Relaxed point defects in BaHfN2 (P4/nmm)

Each is one defect in a periodic cell, named by the atoms that it adds and removes. Nearby atoms may have rearranged, and its site needn't be the most stable one. Unless it was free, the lattice is the bulk crystal's, which may come from another functional.

One N vacancy (Ba16Hf16N31), relaxed in r2SCAN:
63
Lattice="-8.2651 -8.2651 0 8.2651 -8.2651 0 0 8.2651 8.3907" pbc="T T T"
Ba -1.122 -13.342 1.236
Ba -5.077 -9.387 1.236
Ba -5.077 -5.077 1.236
Ba -1.122 -1.122 1.236
Ba -1.02 -9.285 1.266
Ba 3.086 -9.285 1.266
Ba -1.02 -5.179 1.266
Ba 3.086 -5.179 1.266
N -3.099 -11.365 1.509
N 1.033 -11.377 1.504
N -3.112 -7.232 1.504
N 1.033 -7.232 1.507
N 5.178 -7.232 1.504
N -3.099 -3.099 1.509
N 1.033 -3.087 1.504
Hf 1.033 -11.371 3.483
Hf -3.106 -7.232 3.483
Hf 1.033 -7.232 3.482
Hf 5.172 -7.232 3.483
Hf -3.099 -3.099 3.495
Hf 1.033 -3.093 3.483
Hf 5.166 -3.099 3.495
Hf 1.033 1.033 3.623
N 1.033 -9.301 4.186
N -1.036 -7.232 4.186
N 3.102 -7.232 4.186
N -3.101 -5.165 4.198
N 1.033 -5.163 4.186
N 5.167 -5.165 4.198
N -5.165 -3.101 4.198
N -1.034 -3.098 4.198
N 3.1 -3.098 4.198
N 7.231 -3.101 4.198
N -3.098 -1.034 4.198
N 1.033 -1.02 4.209
N 5.164 -1.034 4.198
N -1.02 1.033 4.209
N 3.086 1.033 4.209
N 1.033 3.086 4.209
Hf -1.029 -9.295 4.903
Hf -5.16 -5.16 4.915
Hf -1.029 -5.169 4.903
Hf 3.096 -5.169 4.903
Hf -5.169 -1.029 4.903
Hf -1.038 -1.038 4.915
Hf 3.105 -1.038 4.915
Hf -1.038 3.105 4.915
N -1.015 -5.184 6.886
N 3.081 -5.184 6.886
N -5.184 -1.015 6.886
N -1.043 -1.043 6.893
N 3.109 -1.043 6.893
N 7.25 -1.015 6.886
N -1.043 3.109 6.893
N 3.109 3.109 6.893
Ba 1.033 -7.232 7.095
Ba -3.099 -3.099 7.092
Ba 1.033 -3.096 7.121
Ba 5.166 -3.099 7.092
Ba -3.096 1.033 7.121
Ba 5.162 1.033 7.121
Ba 1.033 5.162 7.121
Ba 1.033 1.033 7.158
